Relaxed structures: Cmc21 K2S3(100) on Pm-3m BaSnO3(110)

1 cell of K2S3(100) on 3 of BaSnO3(110), with [001] along [1-11]; the film is strained by +2.3% and −2.8% in the plane and −0.1% along its normal. The learned potential PET-MAD placed the film on the substrate, for up to three pairs of terminations. DFT then relaxed up to 6 Å on each side of the interface, with the rest of the substrate held and the rest of the film rigid, and the same atoms of each slab alone.

The strained slab of Cmc21 K2S3(100) alone (20 K and 30 S atoms), relaxed in r2SCAN+rVV10:
50
Lattice="4.1233 5.8312 0 -8.2465 5.8312 0 0 0 32" pbc="T T F"
S -6.399 6.084 7.132
S -1.09 6.706 7.131
K -4.546 3.73 8.487
K -3.925 7.666 8.483
S -7.309 5.18 8.747
S -1.636 5.547 8.748
K 0.502 2.386 8.948
K 1.377 6.144 8.934
S -6.189 5.715 10.449
S -1.507 6.782 10.448
S -2.114 2.854 10.691
S 2.687 3.837 10.691
K -3.623 5.217 12.346
K -0.374 0.585 12.394
K -0.034 4.722 12.389
S 0.992 7.902 12.358
S -5.963 8.443 12.353
K -2.831 9.028 12.351
S -2.09 2.784 14.032
S 2.603 3.825 14.032
S -6.212 5.702 14.33
S -1.514 6.741 14.332
K 0.509 2.304 15.998
K -4.522 3.504 15.999
S -1.819 5.518 15.998
K 1.298 6.127 15.998
K -4.154 7.617 15.998
S -3.137 10.841 15.997
S -6.213 5.7 17.666
S -1.52 6.741 17.665
S -2.089 2.787 17.964
S 2.609 3.826 17.966
K -0.377 0.594 19.599
K -0.026 4.724 19.603
K -3.625 5.229 19.646
S 0.99 7.921 19.639
S -5.945 8.447 19.645
K -2.821 9.033 19.643
S -2.133 2.851 21.317
S 2.686 3.819 21.319
S -6.215 5.716 21.567
S -1.502 6.756 21.565
K 0.485 2.388 23.045
K 1.376 6.127 23.052
S -7.315 5.189 23.275
S -1.635 5.548 23.275
K -4.537 3.737 23.505
K -3.934 7.679 23.51
S -6.418 6.105 24.886
S -1.065 6.701 24.883
